Relaxed point defects in Sb3AsS6 (Pmc21)

Each is one defect in a periodic cell, named by the atoms that it adds and removes. Nearby atoms may have rearranged, and its site needn't be the most stable one. Unless it was free, the lattice is the bulk crystal's, which may come from another functional.

Ta in place of one Sb atom (As6S36Sb17Ta, charge -3, atomic moments summing to 0.6 μB), relaxed in r2SCAN+rVV10:
60
Lattice="0 -11.0605 0 -11.2973 0 0 0 0 -11.5285" pbc="T T T"
S -11.219 -4.442 -11.465
S -3.704 -4.384 -11.453
Sb -0.19 -10.039 -11.389
S -7.498 -4.268 -11.372
S -5.348 -9.008 -10.462
S -9.049 -8.905 -10.448
Sb -9.364 -2.44 -10.324
Sb -5.621 -2.622 -10.182
Sb -1.858 -2.535 -10.24
S -0.95 -8.263 -9.865
S -3.624 -0.755 -9.653
S -7.422 -0.812 -9.617
S -0.032 -0.727 -9.535
S -5.77 -6.032 -8.781
S -9.715 -6.237 -8.418
S -1.854 -6.083 -8.259
Sb -7.698 -7.849 -7.889
Sb -3.957 -7.734 -7.85
Ta -0.198 -7.864 -7.661
S -8.127 -3.419 -7.696
S -3.335 -3.281 -7.617
As -5.797 -4.107 -7.482
S -0.061 -3.476 -7.462
S -9.706 -9.385 -6.86
S -5.74 -9.586 -6.807
S -1.911 -9.436 -6.781
As -9.611 -4.711 -6.634
As -1.883 -4.561 -6.523
Sb -7.653 -0.906 -5.889
Sb -3.81 -0.874 -5.853
Sb -0.067 -0.823 -5.709
S -7.597 -6.838 -5.596
S -3.934 -6.816 -5.563
S -0.121 -6.853 -5.436
S -5.742 -2.195 -4.904
S -9.493 -2.155 -4.672
S -1.939 -2.088 -4.629
Sb -5.829 -8.547 -4.537
Sb -2.072 -8.514 -4.442
Sb -9.566 -8.448 -4.429
S -7.687 -10.369 -3.969
S -3.858 -10.368 -3.871
S -0.096 -10.301 -3.79
S -9.349 -5.144 -2.808
S -5.644 -5.059 -2.812
S -1.847 -5.089 -2.842
Sb -11.2 -3.377 -2.146
Sb -3.746 -3.196 -2.106
Sb -7.431 -3.134 -2.067
S -7.451 -7.714 -1.859
S -3.723 -7.653 -1.775
S -0.022 -7.708 -1.719
S -5.598 -1.557 -1.174
S -1.829 -1.621 -1.056
S -9.399 -1.495 -1.084
As -9.416 -6.47 -0.954
As -5.624 -6.417 -1.002
As -1.89 -6.305 -0.946
Sb -3.457 -10.33 -0.165
Sb -7.28 -10.083 -0.058

Ta in place of one Sb atom (As6S36Sb17Ta, charge -1, atomic moments summing to 0.5 μB), relaxed in r2SCAN+rVV10:
60
Lattice="0 -11.0605 0 -11.2973 0 0 0 0 -11.5285" pbc="T T T"
Sb -3.722 -10.07 -11.491
S -7.524 -4.07 -11.398
S -3.736 -4.056 -11.354
S -11.261 -4.14 -11.343
S -1.824 -8.75 -10.479
S -9.376 -8.745 -10.506
S -5.627 -8.759 -10.432
Sb -9.405 -2.39 -10.295
Sb -5.608 -2.346 -10.262
Sb -1.841 -2.396 -10.161
S -11.272 -0.568 -9.557
S -7.514 -0.557 -9.603
S -3.73 -0.563 -9.532
S -5.907 -6.175 -8.355
S -9.292 -6.131 -8.399
S -1.908 -6.09 -8.401
Sb -0.092 -7.802 -7.814
S -7.581 -3.216 -7.78
Sb -7.602 -8.048 -7.748
Sb -3.804 -7.902 -7.722
S -3.629 -3.373 -7.645
S -0.162 -3.376 -7.631
S -9.561 -9.896 -6.808
S -1.935 -9.565 -6.781
S -5.635 -9.766 -6.704
As -1.931 -4.437 -6.673
As -8.848 -4.732 -6.631
As -6.303 -4.719 -6.63
Sb -0.075 -1.225 -6.032
Sb -3.791 -1.08 -5.942
Sb -7.617 -0.867 -5.805
S -11.145 -7.105 -5.461
S -3.895 -6.948 -5.454
S -7.756 -7.348 -5.312
S -9.47 -2.237 -4.777
S -5.725 -2.155 -4.752
Ta -9.55 -8.941 -4.683
S -1.924 -2.28 -4.712
Sb -5.604 -8.764 -4.432
Sb -1.916 -8.716 -4.432
S -0.012 -10.465 -3.965
S -3.712 -10.515 -3.84
S -7.789 -10.384 -3.786
S -9.314 -4.856 -2.929
S -1.895 -4.899 -2.8
S -5.621 -4.788 -2.774
S -10.322 -8.059 -2.427
Sb -7.532 -3.069 -2.12
Sb -0.014 -3.114 -2.036
Sb -3.728 -2.983 -2.046
S -7.225 -7.506 -1.897
S -3.859 -7.478 -1.822
As -9.195 -6.467 -1.304
As -2.009 -6.367 -1.093
As -5.603 -6.182 -0.952
S -9.428 -1.323 -0.992
S -5.607 -1.303 -0.978
S -1.832 -1.336 -0.963
Sb -11.247 -10.112 -0.009
Sb -7.493 -10.045 -0.017
